Relaxed structures: amorphous Ta54Ti36Bi10 oxide

A learned potential made each cell by melting and quenching, and DFT then relaxed it at 0 K.

A cell of the glass, with its volume free (Bi3O69Ta17Ti11), relaxed in r2SCAN+rVV10:
100
Lattice="10.8367 0 0 0 10.8367 0 0 0 10.8367" pbc="T T T"
O 0.839 2.009 0.014
Ta 1.247 4.005 0.028
O 10.272 9.232 0.12
O 8.479 3.5 0.334
O 1.626 5.938 0.288
Ta 0.643 7.622 0.26
Ti 4.372 3.498 0.7
O 9.815 6.732 0.667
Bi 7.933 8.763 0.665
O 6.856 5.402 0.942
O 7.253 1.17 1.023
O 5.367 7.996 1.05
Ti 2.384 1.289 1.051
Ti 9.127 5.032 1.178
O 2.571 3.18 1.415
O 10.778 4.298 1.455
O 10.098 0.523 1.644
O 4.252 5.148 1.568
O 1.745 8.273 1.612
Ti 3.638 8.759 1.62
O 5.28 2.78 2.112
Ta 5.623 6.418 2.125
O 7.443 7.348 2.359
O 3.988 10.323 2.431
O 1.694 0.978 2.613
Ti 6.762 1.88 2.591
O 3.883 7.318 2.844
O 8.857 5.267 2.978
Bi 2.273 5.789 3.081
Ta 10.711 0.607 3.447
O 8.043 2.786 3.448
O 6.31 0.461 3.693
O 0.802 9.801 3.94
O 10.611 2.38 4.028
O 5.963 6.083 3.964
O 9.007 0.104 4.052
Ta 8.033 6.833 4.183
Ti 4.535 10.81 4.221
Ta 9.346 3.836 4.417
O 3.148 4.39 4.356
O 7.456 8.768 4.358
O 9.749 7.293 4.54
O 0.131 5.001 4.579
O 3.87 1.514 4.719
O 1.731 7.25 4.831
O 3.52 9.372 4.933
Ti 7.498 10.348 4.991
O 7.862 5.022 5.144
O 5.644 3.69 5.346
Ti 1.683 9.072 5.287
Ta 3.758 3.233 5.701
O 5.639 10.232 5.824
Ta 0.241 6.383 5.88
Ta 5.904 5.47 5.981
O 4.754 7.177 6.009
O 7.369 7.088 6.104
O 0.406 0.194 6.175
O 9.469 3.463 6.252
O 2.036 2.702 6.439
O 0.174 8.389 6.457
O 8.469 10.462 6.609
Ta 4.558 8.846 6.749
O 4.127 4.894 6.853
O 1.335 5.582 7.101
O 9.544 5.995 7.138
O 2.519 9.386 7.07
Ta 10.063 9.812 7.289
Ti 1.142 1.479 7.379
O 4.47 2.361 7.424
O 6.533 5.463 7.795
O 6.222 8.326 7.915
Ta 7.909 7.045 7.994
Ta 9.591 4.099 8.073
O 10.712 2.409 8.154
O 9.141 8.464 8.327
O 3.808 8.029 8.464
O 4.491 10.28 8.46
O 2.523 0.834 8.561
O 8.128 3.094 8.576
Bi 3.088 5.778 8.556
O 0.332 10.502 8.719
Ta 4.53 1.324 8.911
O 6.385 1.156 9.053
Ta 2.531 9.65 9.061
O 8.488 5.505 9.232
O 1.344 8.107 9.403
O 0.106 4.472 9.453
Ti 5.439 8.384 9.72
O 5.04 6.156 9.827
O 9.046 0.819 9.851
O 2.981 3.929 9.906
Ti 6.57 5.237 9.92
O 7.204 7.353 9.945
Ta 7.615 2.073 10.176
O 5.85 3.466 10.225
O 6.404 9.732 10.331
O 3.69 9.098 10.584
Ta 10.648 0.274 10.672
O 4.015 1.573 10.804
O 1.765 10.575 10.825

A cell of the glass, with its volume free (Bi3O69Ta17Ti11), relaxed in r2SCAN+rVV10:
100
Lattice="10.8507 0 0 0 10.8507 0 0 0 10.8507" pbc="T T T"
O 1.864 6.595 0.094
O 4.181 10.623 0.135
O 7.853 3.967 0.439
Ta 0.895 8.197 0.426
O 0.425 10.183 0.529
Ta 2.203 10.835 0.526
Ti 8.612 0.267 0.604
O 2.659 4.083 0.595
O 7.052 1.24 0.675
O 4.774 5.636 0.733
Ti 7.17 8.161 0.727
O 5.085 2.91 0.923
Ti 0.787 3.692 1.384
O 8.294 6.834 1.512
O 0.41 2.021 1.799
O 10.8 7.334 1.773
O 10.045 4.677 1.871
Bi 5.205 0.851 1.983
O 2.107 9.031 1.956
Ta 4.09 4.334 2.052
O 2.769 0.672 2.19
O 6.607 9.165 2.174
O 9.194 0.133 2.271
Ti 8.023 4.08 2.368
O 6.237 4.385 2.663
O 2.007 4.264 2.826
O 4.142 2.677 3.148
O 8.221 2.511 3.177
Ta 9.737 6.524 3.153
Ti 10.352 1.219 3.268
O 4.35 9.641 3.412
O 4.266 5.425 3.59
O 6.309 7 3.56
Ta 2.437 9.978 3.59
O 8.312 5.292 3.77
O 0.559 10.74 3.793
O 9.488 8.136 4.001
Ta 5.925 8.734 4.026
O 0.3 5.845 4.197
O 5.876 1.026 4.272
O 0.155 2.772 4.28
Ta 6.046 5.306 4.517
Ta 1.252 4.159 4.67
O 9.074 0.787 4.761
O 3.115 0.613 4.909
Ti 9.175 9.737 4.907
Ta 7.5 1.938 5.016
Ta 4.225 2.12 4.991
O 6.074 3.368 5.037
O 7.355 9.436 5.028
O 2.122 8.895 5.059
O 2.868 3.429 5.345
O 4.841 8.051 5.549
O 8.493 3.345 5.892
O 4.829 5.346 6.04
O 7.184 6.156 5.958
O 0.424 4.46 6.414
O 2.344 6.369 6.371
O 9.976 9.634 6.412
O 7.035 0.941 6.582
O 9.641 6.286 6.849
O 4.561 1.984 6.93
Ta 4.128 6.868 6.851
Bi 1.983 9.915 6.968
Ti 9.498 4.225 7.054
Ti 0.637 6.387 7.101
O 0.715 8.194 7.644
O 1.511 1.589 7.702
Ta 7.672 6.646 7.692
O 3.537 8.525 7.892
O 5.77 6.964 8.038
O 8.337 8.374 7.992
Ta 5.879 0.911 8.091
O 9.983 2.832 8.132
O 3.812 0.088 8.288
Ti 10.019 9.055 8.335
Ti 3.14 1.977 8.372
O 8.353 4.964 8.416
O 2.895 3.729 8.618
O 0.721 5.647 8.738
O 10.603 10.731 8.722
O 6.058 10.038 8.839
O 7.272 1.884 8.975
O 3.673 6.129 9
Ta 0.138 1.764 9.241
O 5.909 4.476 9.437
O 4.881 1.978 9.45
Ta 4.348 9.34 9.503
Ta 2.212 5.062 9.796
Ti 5.371 6.142 9.94
O 10.398 8.026 9.936
O 7.333 6.716 9.982
O 1.991 1.411 10.125
O 2.405 9.178 10.166
O 0.539 3.632 10.345
Ta 6.409 2.911 10.356
O 9.648 1.445 10.538
Bi 9.163 5.642 10.575
O 5.346 8.116 10.607
O 8.179 9.422 10.823

A cell of the glass, with its volume free (Bi3O71Ta17Ti12), relaxed in r2SCAN+rVV10:
103
Lattice="11.1522 0 0 0 11.1522 0 0 0 11.1522" pbc="T T T"
Ti 1.414 6.784 0.32
O 0.75 2.221 0.534
O 9.575 3.57 0.491
O 6.958 4.182 0.515
O 2.734 5.39 0.511
Ti 9.481 8.333 0.453
O 1.54 10.772 0.615
Ta 7.961 2.607 0.887
Ta 10.944 0.442 1.015
Ti 1.655 3.925 0.996
O 0.299 5.106 0.967
O 9.011 6.56 1.084
O 7.729 8.74 1.133
O 10.34 9.795 1.146
O 3.794 1.344 1.22
O 5.975 6.566 1.431
O 9.171 1.054 1.604
Ta 9.63 4.977 1.944
O 1.142 7.443 2.042
O 6.703 1.546 2.061
Ti 7.362 7.407 2.382
Ti 4.956 1.356 2.61
O 5.504 10.52 2.636
O 2.18 3.527 2.703
O 8.57 3.505 2.74
O 0.459 0.877 2.808
O 3.717 8.58 2.83
Bi 7.807 10.85 2.827
O 4.917 3.19 3.115
O 8.132 5.873 3.207
O 3.223 5.977 3.173
O 9.102 8.396 3.175
O 10.832 5.273 3.368
Ta 2.3 7.566 3.522
Ta 3.55 4.215 3.857
O 6.471 8.136 3.884
O 2.786 10.741 3.86
Ta 4.461 9.869 4.098
O 0.757 8.985 4.216
Ta 0.942 10.971 4.265
O 4.811 0.8 4.491
Bi 7.556 4.353 4.569
Ti 9.984 8.767 4.589
O 10.09 10.727 4.629
O 7.538 0.58 4.852
O 4.904 5.216 5.044
Ti 10.96 5.71 5.159
O 1.609 6.5 5.155
O 3.265 8.394 5.288
O 9.551 4.415 5.412
O 3.045 3.501 5.53
O 10.081 7.173 5.451
O 5.585 9.729 5.709
Ta 6.904 8.292 5.825
O 8.447 9.259 5.772
O 1.152 0.594 5.883
Ti 9.036 0.417 6.049
O 7.363 6.409 5.957
Ti 5.874 0.98 6.143
O 9.762 2.041 6.087
O 5.766 2.849 6.218
Ta 4.67 4.306 6.704
Ta 2.5 7.411 6.802
O 0.124 5.145 6.983
Ta 10.014 3.604 7.208
O 4.667 0.598 7.295
O 7.53 1.062 7.333
Bi 2.551 1.577 7.352
O 3.27 5.815 7.418
O 0.819 7.651 7.563
O 8.309 4.382 7.654
O 9.655 10.918 7.704
O 0.628 2.705 7.83
O 6.756 8.087 7.777
O 5.823 5.2 7.856
Ti 7.554 6.005 7.867
O 3.448 8.506 8.072
O 3.597 3.481 8.177
O 9.27 6.786 8.218
O 9.518 2.407 8.736
Ta 10.995 6.344 8.763
Ta 8.493 0.654 8.93
O 10.659 4.504 9.263
O 7.169 10.467 9.253
O 1.8 1.224 9.476
Ta 3.23 4.891 9.516
O 1.722 6.161 9.517
Ti 7.206 8.702 9.51
Ta 0.168 2.533 9.709
O 7.189 6.424 9.798
O 4.37 6.548 9.916
Ta 3.911 8.6 9.911
O 8.976 8.809 9.987
O 3.764 10.493 10.127
O 1.863 3.656 10.169
O 10.36 0.803 10.292
O 7.706 1.639 10.474
O 4.704 4.197 10.519
O 10.932 7.269 10.54
O 5.686 8.624 10.511
Ti 2.773 0.571 10.977
Ta 5.914 5.655 10.953
O 2.566 8.185 11.105

A cell of the glass, with its volume free (Bi3O69Ta17Ti11), relaxed in r2SCAN+rVV10:
100
Lattice="10.865 0 0 0 10.865 0 0 0 10.865" pbc="T T T"
O 8.532 10.211 0.061
O 5.554 1.116 0.283
Ta 1.332 0.662 0.414
O 9.512 4.354 0.567
O 0.856 9.801 0.742
O 3.738 9.015 0.987
O 0.097 1.994 1.166
O 4.825 3.678 1.191
O 6.154 9.723 1.204
O 2.134 3.937 1.279
Bi 5.869 7.551 1.301
Ta 9.202 2.512 1.41
Ta 1.911 8.159 1.42
O 7.199 3.097 1.695
O 0.138 7.447 1.78
Ti 7.98 9.906 1.787
O 2.778 6.551 2.022
O 7.991 8.014 1.957
O 2.326 0.788 2.102
O 8.766 0.854 2.253
O 6.586 5.64 2.349
Ta 5.827 3.851 2.885
Ta 2.538 4.769 2.865
Ti 9.721 7.722 3.031
O 9.597 9.551 3.004
O 2.054 9.132 3.075
O 9.426 3.202 3.238
O 8.987 5.917 3.387
O 5.626 7.732 3.472
O 5.549 2.06 3.63
O 4.312 4.857 3.603
O 0.861 5.304 3.58
O 7.255 10.393 3.562
Ta 1.978 0.037 3.825
O 2.348 3.053 3.788
O 0.24 0.656 4.03
Ti 7.05 6.265 4.038
Ti 9.253 0.244 4.142
Ta 10.113 4.574 4.23
O 4.575 10.224 4.261
O 6.806 4.504 4.525
O 0.052 7.647 4.582
Ta 6.185 0.624 4.654
O 8.098 7.727 4.675
O 7.987 1.402 5.038
Ta 4.826 8.527 5.08
O 2.852 1.041 5.232
O 3.245 7.361 5.217
O 0.287 3.395 5.403
O 1.743 9.659 5.516
Ta 2.055 2.807 5.655
O 5.751 6.766 5.744
Ti 1.405 7.81 5.695
O 9.306 10.04 5.652
O 2.857 4.583 5.783
O 9.227 4.958 5.91
O 6.493 9.594 5.915
Ti 8.279 8.676 6.147
O 5.748 1.5 6.374
Ta 4.307 5.603 6.423
O 1.001 6.2 6.8
Bi 7.832 3.113 6.938
O 4.328 9.231 6.912
O 0.961 1.467 6.963
O 5.289 4.174 7.088
O 9.446 7.399 7.068
O 3.134 2.578 7.353
Ti 10.213 5.608 7.364
Bi 2.522 10.376 7.407
O 1.616 8.386 7.658
Ta 4.867 2.234 7.932
O 3.576 6.453 7.877
O 7.41 8.401 7.94
Ti 6.029 9.742 7.946
O 9.287 1.942 8.107
O 0.224 4.067 8.115
O 7.338 0.057 8.415
O 8.619 4.845 8.393
Ta 0.28 2.248 8.477
O 4.768 0.422 8.609
O 9.682 9.67 8.626
O 6.637 2.658 8.781
Ta 1.759 6.771 8.79
Ti 9.115 8.045 8.811
O 10.639 6.584 9.107
Ti 8.825 0.329 9.45
O 2.327 5.105 9.628
O 5.348 9.011 9.551
O 4.48 3.083 9.704
O 10.796 0.765 9.757
O 1.729 2.436 9.91
Ta 8.498 5.328 10.207
O 2.934 0.153 10.335
O 8.304 7.182 10.304
O 2.029 7.729 10.326
Ti 2.901 3.708 10.512
O 6.785 4.772 10.488
O 8.223 1.998 10.638
Ta 6.255 2.82 10.774
Ta 4.68 10.297 10.753

A cell of the glass, with its volume free (Bi4O68Ta16Ti11), relaxed in r2SCAN+rVV10:
99
Lattice="11 0 0 0 11 0 0 0 11" pbc="T T T"
Ta 3.927 6.081 0.231
O 9.409 6.408 0.209
O 10.839 2.518 0.326
O 2.201 6.467 0.632
O 8.368 10.33 0.686
O 2.096 1.195 0.831
Ta 3.446 2.593 0.771
O 4.281 4.415 0.952
Ti 5.935 8.546 1.112
Bi 8.461 3.063 1.201
O 7.402 7.696 1.667
O 10.205 8.455 1.703
O 4.433 7.469 1.906
Ta 0.748 1.762 2.04
O 6.447 3.095 1.989
O 1.937 3.515 2.003
Ta 9.004 6.648 2.117
O 10.254 0.583 2.245
O 5.795 9.999 2.158
Ti 9.354 10.01 2.18
O 4.216 1.84 2.296
O 8.345 4.974 2.293
O 10.973 5.953 2.534
O 10.774 3.186 3.165
Ta 1.164 4.769 3.267
O 1.907 8.371 3.326
Ta 5.568 2.496 3.492
O 8.065 10.004 3.478
O 1.636 1.131 3.56
O 2.842 5.703 3.725
Ta 3.718 7.664 3.716
O 6.979 1.256 3.853
O 8.951 7.214 3.985
Ta 6.055 10.474 4.032
O 4.527 9.238 4.179
O 3.806 3.297 4.377
O 10.442 9.591 4.36
O 5.097 6.542 4.49
O 4.739 0.824 4.65
O 6.172 4.04 4.61
Bi 9.456 2.405 4.785
Ta 1.04 8.759 4.938
O 0.909 4.512 5.12
Ta 4.366 4.931 5.123
O 9.028 4.481 5.262
Ti 8.7 9.648 5.309
Bi 2.649 1.236 5.386
O 6.836 9.691 5.547
Ti 9.234 6.47 5.625
O 0.312 7.076 5.594
O 2.865 7.74 5.654
O 1.928 10.222 5.7
O 10.961 1.78 6.16
Ti 7.339 4.438 6.207
O 7.575 6.292 6.184
O 9.18 8.293 6.489
O 9.107 10.919 6.517
O 3.146 5.252 6.631
O 7.589 2.635 6.78
O 5.479 4.775 6.793
Ta 0.905 5.39 6.904
O 10.076 5.764 7.435
Ti 3.26 7.374 7.41
Ti 10.376 0.906 7.647
O 3.76 2.627 7.706
O 1.036 3.785 7.801
O 5.062 7.58 7.794
O 0.215 9.993 7.76
O 7.994 4.612 8.055
O 1.663 6.61 8.102
Ti 9.479 9.13 8.132
Ti 4.345 4.278 8.159
O 2.691 8.862 8.215
O 6.55 0.902 8.576
O 9.649 2.378 8.595
O 7.609 9.297 8.551
O 3.525 0.198 8.732
O 0.931 1.208 8.783
Ti 4.773 1.492 8.822
Ta 7.67 2.808 8.782
Ta 1.796 10.362 8.902
O 5.774 3.393 8.989
O 9.953 7.718 9.114
Ti 6.239 8.022 9.082
O 9.374 10.812 9.179
Ta 9.105 5.728 9.31
O 7.463 6.771 9.304
O 3.817 5.571 9.395
Ta 0.565 3.083 9.627
O 10.77 4.814 9.79
Ta 7.636 10.8 9.982
O 2.305 3.329 10.227
O 8.22 4.132 10.312
O 7.74 1.685 10.482
O 6.149 9.573 10.459
O 1.31 9.709 10.525
O 4.632 1.735 10.603
O 5.247 7.384 10.622
Bi 0.41 7.658 10.984

A cell of the glass, with its volume free (Bi3O69Ta17Ti11), relaxed in r2SCAN+rVV10:
100
Lattice="10.856 0 0 0 10.856 0 0 0 10.856" pbc="T T T"
O 6.838 3.483 0.035
Ti 6.193 5.287 0.135
O 7.643 0.644 0.239
Ti 5.973 1.916 0.249
Ti 8.468 7.982 0.217
O 4.251 2.626 0.254
O 4.913 6.89 0.363
Ta 9.56 0.319 0.602
O 5.078 10.453 0.611
O 1.483 2.791 0.892
O 10.6 4.712 0.964
Ti 1.776 9.586 1.159
O 0.567 0.197 1.324
Ta 3.117 3.648 1.355
O 3.393 8.354 1.552
O 9.2 9.467 1.6
O 9.302 7.059 1.718
O 5.07 4.618 1.842
O 5.956 1.518 2.073
O 2.93 0.066 2.234
O 2.687 5.469 2.177
Ta 4.121 6.683 2.189
O 9.177 1.228 2.262
O 6.256 6.531 2.44
Ta 4.83 0.077 2.53
Ta 9.816 5.325 2.493
O 0.92 8.74 2.557
O 8.103 4.584 2.65
O 3.118 2.693 2.91
O 5.801 9.335 2.902
Ti 10.08 8.416 3.027
Bi 1.298 1.382 3.101
Ta 6.294 4.573 3.465
O 10.655 6.686 3.704
O 10.713 4.22 3.838
Ti 8.261 1.366 3.853
O 4.341 7.245 3.941
Ta 6.439 7.851 3.879
O 8.262 8.104 3.953
O 6.925 2.765 4.107
O 4.97 0.753 4.316
O 4.822 3.955 4.464
O 1.678 10.708 4.604
O 7.987 10.734 4.711
O 9.696 1.966 4.798
O 6.557 5.991 4.805
O 10.223 9.344 4.755
Bi 1.481 6.005 5.043
Ta 5.288 2.269 5.444
Ta 10.066 3.637 5.63
O 8.413 4.467 5.617
O 6.463 8.787 5.583
O 1.525 8.093 5.818
O 1.248 3.493 5.946
Ti 8.61 9.224 5.906
Ti 0.78 9.95 5.875
O 3.641 1.884 6.28
O 10.692 5.534 6.388
O 6.56 1.556 6.595
Ti 6.979 5.411 6.611
O 8.927 7.595 6.675
O 3.905 8.91 6.732
O 0.922 0.955 6.764
O 5.946 4.01 6.762
Ti 2.133 2.476 7.109
O 9.919 10.21 7.058
O 2.663 6.099 7.223
Ta 5.665 8.598 7.291
O 9.634 2.749 7.369
O 5.886 6.8 7.431
Ta 2.398 8.043 7.605
O 7.377 9.55 7.716
Ta 9.814 6.263 8.001
O 1.421 9.619 7.969
Ta 10.378 1.065 8.106
O 3.225 3.675 8.051
O 8.133 5.321 8.054
Bi 7.358 2.716 8.239
O 0.6 7.381 8.303
O 8.464 0.834 8.589
O 0.999 2.429 8.785
Ta 3.433 5.289 8.886
O 5.274 9.543 8.983
O 10.556 4.881 9.126
O 3.53 7.48 9.15
O 6.006 1.19 9.334
Ti 10.756 8.981 9.26
O 5.213 5.058 9.433
O 9.367 7.494 9.467
Ta 7.12 10.405 9.486
O 10.841 0.099 9.68
O 8.973 9.679 10.065
Ta 0.345 3.531 10.318
O 2.358 4.778 10.344
O 2.851 9.729 10.442
O 9.877 2.253 10.567
Ta 4.442 8.787 10.634
O 6.815 8.781 10.71
O 7.585 6.276 10.795
O 0.594 8.636 10.801
